Relaxed crystal structures

Cu2HgSnTeSe3 (Cm), relaxed in r2SCAN+rVV10:
{"group": "Cm", "cell": {"a": 8.395, "b": 8.381, "c": 7.148, "beta": 125.47}, "sites": [["Cu", "4b", 0, 0.2364, 0], ["Hg", "2a", 0.4913, 0, 0.4813], ["Sn", "2a", 0.9774, 0, 0.4819], ["Te", "2a", 0.381, 0, 0.7805], ["Se", "2a", 0.8843, 0, 0.7687], ["Se", "4b", 0.3508, 0.2574, 0.2052]]}

Sc2CoCuSn2 (P3m1), relaxed in r2SCAN+rVV10:
{"group": "P3m1", "cell": {"a": 4.378, "c": 6.727}, "sites": [["Sc", "1a", 0, 0, 0], ["Sc", "1a", 0, 0, 0.4885], ["Co", "1b", "1/3", "2/3", 0.181], ["Cu", "1c", "2/3", "1/3", 0.6647], ["Sn", "1b", "1/3", "2/3", 0.7665], ["Sn", "1c", "2/3", "1/3", 0.2592]]}

Sc2CoCuSn2 (Pmc21), relaxed in r2SCAN+rVV10:
{"group": "Pmc2_1", "cell": {"a": 4.415, "b": 7.403, "c": 6.819}, "sites": [["Sc", "2a", 0, 0.4694, 0.01], ["Co", "2a", 0, 0.1854, 0.3337], ["Sn", "2a", 0, 0.8506, 0.2218], ["Sc", "2b", 0.5, 0.028, 0.9838], ["Cu", "2b", 0.5, 0.323, 0.6713], ["Sn", "2b", 0.5, 0.6574, 0.7731]]}

Sc2CoCuSn2 (P3m1), relaxed in PBEsol:
{"group": "P3m1", "cell": {"a": 4.365, "c": 6.494}, "sites": [["Sc", "1a", 0, 0, 0], ["Sc", "1a", 0, 0, 0.4777], ["Co", "1b", "1/3", "2/3", 0.1857], ["Cu", "1c", "2/3", "1/3", 0.6731], ["Sn", "1b", "1/3", "2/3", 0.7638], ["Sn", "1c", "2/3", "1/3", 0.2469]]}

Sc2CoCuSn2 (Pmc21), relaxed in PBEsol:
{"group": "Pmc2_1", "cell": {"a": 4.375, "b": 7.456, "c": 6.548}, "sites": [["Sc", "2a", 0, 0.4612, 0.01], ["Co", "2a", 0, 0.174, 0.282], ["Sn", "2a", 0, 0.843, 0.197], ["Sc", "2b", 0.5, 0.0373, 0.99], ["Cu", "2b", 0.5, 0.3331, 0.7042], ["Sn", "2b", 0.5, 0.6657, 0.7906]]}

BaCuSn2 (Cmcm), relaxed in r2SCAN+rVV10:
{"group": "Cmcm", "cell": {"a": 4.784, "b": 19.314, "c": 4.656}, "sites": [["Ba", "4c", 0, 0.1092, 0.25], ["Cu", "4c", 0, 0.3206, 0.25], ["Sn", "4c", 0, 0.4568, 0.25], ["Sn", "4c", 0, 0.749, 0.25]]}

BaCu2Sn2 (C2/m), relaxed in r2SCAN+rVV10:
{"group": "C2/m", "cell": {"a": 11.798, "b": 4.344, "c": 4.873, "beta": 107.1}, "sites": [["Ba", "2a", 0, 0, 0], ["Cu", "4i", 0.2583, 0, 0.8648], ["Sn", "4i", 0.3429, 0, 0.4229]]}

BaCuSn2 (Cmcm), relaxed in PBEsol:
{"group": "Cmcm", "cell": {"a": 4.734, "b": 19.182, "c": 4.635}, "sites": [["Ba", "4c", 0, 0.109, 0.25], ["Cu", "4c", 0, 0.3206, 0.25], ["Sn", "4c", 0, 0.4566, 0.25], ["Sn", "4c", 0, 0.7497, 0.25]]}

Li2CuSn2 (I41/amd), relaxed in r2SCAN+rVV10:
{"group": "I4_1/amd", "origin": 2, "cell": {"a": 4.401, "c": 19.154}, "sites": [["Li", "8e", 0, 0.25, 0.0485], ["Cu", "4a", 0, 0.75, 0.125], ["Sn", "8e", 0, 0.25, 0.1982]]}
